Relaxed crystal structures

Cu3Fe3Sc5CrO15 (P31m), relaxed in r2SCAN+U+rVV10:
{"group": "P31m", "cell": {"a": 5.614, "c": 11.572}, "sites": [["Fe", "3c", 0.333, 0, 0], ["O", "1a", 0, 0, -0.0205], ["O", "2b", "1/3", "2/3", 0.0118], ["O", "3c", 0.3115, 0, 0.1724], ["O", "3c", 0.3496, 0, 0.8281], ["Cr", "1a", 0, 0, 0.2587], ["Sc", "2b", "1/3", "2/3", 0.2533], ["Sc", "1a", 0, 0, 0.757], ["Sc", "2b", "1/3", "2/3", 0.7337], ["O", "3c", 0.6758, 0, 0.3391], ["O", "3c", 0.6782, 0, 0.6555], ["Cu", "3c", 0.6857, 0, 0.4973]]}

CaCu3Tc4O12 (Im-3), relaxed in r2SCAN+U+rVV10:
{"group": "Im-3", "cell": {"a": 7.478}, "sites": [["Ca", "2a", 0, 0, 0], ["Cu", "6b", 0, 0.5, 0.5], ["Tc", "8c", 0.25, 0.25, 0.25], ["O", "24g", 0, 0.1766, 0.3055]]}

CaCu3MnTc3O12 (R-3), relaxed in r2SCAN+U+rVV10:
{"group": "R-3", "cell": {"a": 10.485, "c": 6.421}, "sites": [["Ca", "3a", 0, 0, 0], ["Cu", "9e", 0.5, 0, 0], ["Tc", "9d", 0.5, 0, 0.5], ["Mn", "3b", 0, 0, 0.5], ["O", "18f", 0.1561, 0.1411, 0.3226], ["O", "18f", 0.043, 0.2633, 0.0856]]}

CaCu2MnTc4O12 (Immm), relaxed in r2SCAN+U+rVV10:
{"group": "Immm", "cell": {"a": 7.49, "b": 7.499, "c": 7.576}, "sites": [["Ca", "2a", 0, 0, 0], ["Cu", "2b", 0, 0.5, 0.5], ["Mn", "2c", 0.5, 0.5, 0], ["Cu", "2d", 0.5, 0, 0.5], ["Tc", "8k", 0.25, 0.25, 0.25], ["O", "8l", 0, 0.1804, 0.2926], ["O", "8m", 0.3044, 0, 0.1743], ["O", "8n", 0.1852, 0.3127, 0]]}

NaCu2MnTc4O12 (Immm), relaxed in r2SCAN+U+rVV10:
{"group": "Immm", "cell": {"a": 7.469, "b": 7.461, "c": 7.477}, "sites": [["Na", "2a", 0, 0, 0], ["Cu", "2b", 0, 0.5, 0.5], ["Mn", "2c", 0.5, 0.5, 0], ["Cu", "2d", 0.5, 0, 0.5], ["Tc", "8k", 0.25, 0.25, 0.25], ["O", "8l", 0, 0.1768, 0.3118], ["O", "8m", 0.309, 0, 0.1797], ["O", "8n", 0.1834, 0.3125, 0]]}

Cu3MnTc4O12 (Im-3), relaxed in r2SCAN+U+rVV10:
{"group": "Im-3", "cell": {"a": 7.46}, "sites": [["Mn", "2a", 0, 0, 0], ["Cu", "6b", 0, 0.5, 0.5], ["Tc", "8c", 0.25, 0.25, 0.25], ["O", "24g", 0, 0.1753, 0.3046]]}

CaCu6MnTc8O24 (R3), relaxed in r2SCAN+U+rVV10:
{"group": "R3", "cell": {"a": 10.558, "c": 12.963}, "sites": [["Mn", "3a", 0, 0, 0.023], ["Ca", "3a", 0, 0, 0.5044], ["Tc", "3a", 0, 0, 0.2526], ["Tc", "3a", 0, 0, 0.7513], ["Tc", "9b", 0.1669, 0.3338, 0.0832], ["Tc", "9b", 0.8346, 0.6693, 0.9164], ["Cu", "9b", 0.3331, 0.1667, 0.1662], ["Cu", "9b", 0.6655, 0.8322, 0.3337], ["O", "9b", 0.8411, 0.8565, 0.1591], ["O", "9b", 0.1613, 0.1461, 0.8364], ["O", "9b", 0.9583, 0.7422, 0.0431], ["O", "9b", 0.045, 0.2634, 0.9572], ["O", "9b", 0.8393, 0.856, 0.661], ["O", "9b", 0.1613, 0.1459, 0.3407], ["O", "9b", 0.9561, 0.736, 0.5429], ["O", "9b", 0.042, 0.2628, 0.457]]}

LaCu2MnFeTc3O12 (P1), relaxed in r2SCAN+U+rVV10:
{"group": "P1", "cell": {"a": 6.532, "b": 6.541, "c": 6.551, "alpha": 110.18, "beta": 109.77, "gamma": 108.36}, "sites": [["La", "1a", 0, 0, 0], ["Cu", "1a", 0.0012, 0.5022, 0.5009], ["Cu", "1a", 0.5006, 0.9995, 0.5011], ["Mn", "1a", 0.4918, 0.5472, 0.0455], ["Fe", "1a", 0.9868, 0.4991, 0.9982], ["Tc", "1a", 0.0049, 0.005, 0.5064], ["Tc", "1a", 0.496, 0.4962, 0.5015], ["Tc", "1a", 0.5042, 0.0051, 0.0009], ["O", "1a", 0.1122, 0.2931, 0.8238], ["O", "1a", 0.174, 0.4759, 0.3063], ["O", "1a", 0.1763, 0.8725, 0.6963], ["O", "1a", 0.3098, 0.1817, 0.4901], ["O", "1a", 0.3188, 0.8143, 0.1288], ["O", "1a", 0.4743, 0.2946, 0.1826], ["O", "1a", 0.5238, 0.7069, 0.8191], ["O", "1a", 0.6891, 0.1734, 0.8708], ["O", "1a", 0.6894, 0.814, 0.5019], ["O", "1a", 0.8264, 0.132, 0.3057], ["O", "1a", 0.8266, 0.5274, 0.6958], ["O", "1a", 0.8818, 0.7104, 0.1793]]}

YCu3CrTc3O12 (R-3), relaxed in r2SCAN+U:
{"group": "R-3", "cell": {"a": 10.549, "c": 6.484}, "sites": [["Y", "3a", 0, 0, 0], ["Cu", "9e", 0.5, 0, 0], ["Tc", "9d", 0.5, 0, 0.5], ["Cr", "3b", 0, 0, 0.5], ["O", "18f", 0.1585, 0.1424, 0.317], ["O", "18f", 0.0437, 0.2556, 0.0867]]}

LuCu3CrTc3O12 (R-3), relaxed in r2SCAN+U:
{"group": "R-3", "cell": {"a": 10.528, "c": 6.477}, "sites": [["Lu", "3a", 0, 0, 0], ["Cu", "9e", 0.5, 0, 0], ["Tc", "9d", 0.5, 0, 0.5], ["Cr", "3b", 0, 0, 0.5], ["O", "18f", 0.1581, 0.1422, 0.3164], ["O", "18f", 0.0436, 0.254, 0.0864]]}

YCu3CrTc3O12 (R-3), relaxed in r2SCAN+U+rVV10:
{"group": "R-3", "cell": {"a": 10.521, "c": 6.467}, "sites": [["Y", "3a", 0, 0, 0], ["Cu", "9e", 0.5, 0, 0], ["Tc", "9d", 0.5, 0, 0.5], ["Cr", "3b", 0, 0, 0.5], ["O", "18f", 0.1584, 0.1425, 0.3173], ["O", "18f", 0.0438, 0.2556, 0.0868]]}

YCu3InTc3O12 (R-3), relaxed in r2SCAN+U:
{"group": "R-3", "cell": {"a": 10.688, "c": 6.605}, "sites": [["Y", "3a", 0, 0, 0], ["Cu", "9e", 0.5, 0, 0], ["Tc", "9d", 0.5, 0, 0.5], ["In", "3b", 0, 0, 0.5], ["O", "18f", 0.1617, 0.1492, 0.3025], ["O", "18f", 0.0437, 0.2583, 0.0863]]}

YCu3ScTc3O12 (R-3), relaxed in r2SCAN+U+rVV10:
{"group": "R-3", "cell": {"a": 10.599, "c": 6.568}, "sites": [["Y", "3a", 0, 0, 0], ["Cu", "9e", 0.5, 0, 0], ["Tc", "9d", 0.5, 0, 0.5], ["Sc", "3b", 0, 0, 0.5], ["O", "18f", 0.1614, 0.147, 0.3091], ["O", "18f", 0.0441, 0.2566, 0.0864]]}

SmCu3ScTc3O12 (R-3), relaxed in r2SCAN+U+rVV10:
{"group": "R-3", "cell": {"a": 10.622, "c": 6.58}, "sites": [["Sm", "3a", 0, 0, 0], ["Cu", "9e", 0.5, 0, 0], ["Tc", "9d", 0.5, 0, 0.5], ["Sc", "3b", 0, 0, 0.5], ["O", "18f", 0.1621, 0.1475, 0.3102], ["O", "18f", 0.0442, 0.2582, 0.0867]]}

PrCu3ScTc3O12 (R-3), relaxed in r2SCAN+U+rVV10:
{"group": "R-3", "cell": {"a": 10.655, "c": 6.597}, "sites": [["Pr", "3a", 0, 0, 0], ["Cu", "9e", 0.5, 0, 0], ["Tc", "9d", 0.5, 0, 0.5], ["Sc", "3b", 0, 0, 0.5], ["O", "18f", 0.1632, 0.1482, 0.3121], ["O", "18f", 0.0444, 0.2603, 0.087]]}

PrCu3ScTc3O12 (P2/c), relaxed in r2SCAN+U+rVV10:
{"group": "P2/n", "cell": {"a": 7.554, "b": 7.556, "c": 7.555, "beta": 89.65}, "sites": [["Sc", "2a", 0, 0, 0], ["Tc", "2c", 0, 0.5, 0], ["Tc", "2d", 0.5, 0, 0], ["Tc", "2b", 0, 0.5, 0.5], ["Pr", "2e", 0.75, 0.7533, 0.75], ["Cu", "2e", 0.75, 0.2459, 0.75], ["Cu", "2f", 0.75, 0.7499, 0.25], ["Cu", "2f", 0.75, 0.2524, 0.25], ["O", "4g", 0.743, 0.9196, 0.0548], ["O", "4g", 0.7503, 0.573, 0.0525], ["O", "4g", 0.0528, 0.7431, 0.9196], ["O", "4g", 0.0551, 0.7504, 0.5731], ["O", "4g", 0.9207, 0.0512, 0.744], ["O", "4g", 0.9263, 0.4432, 0.751]]}
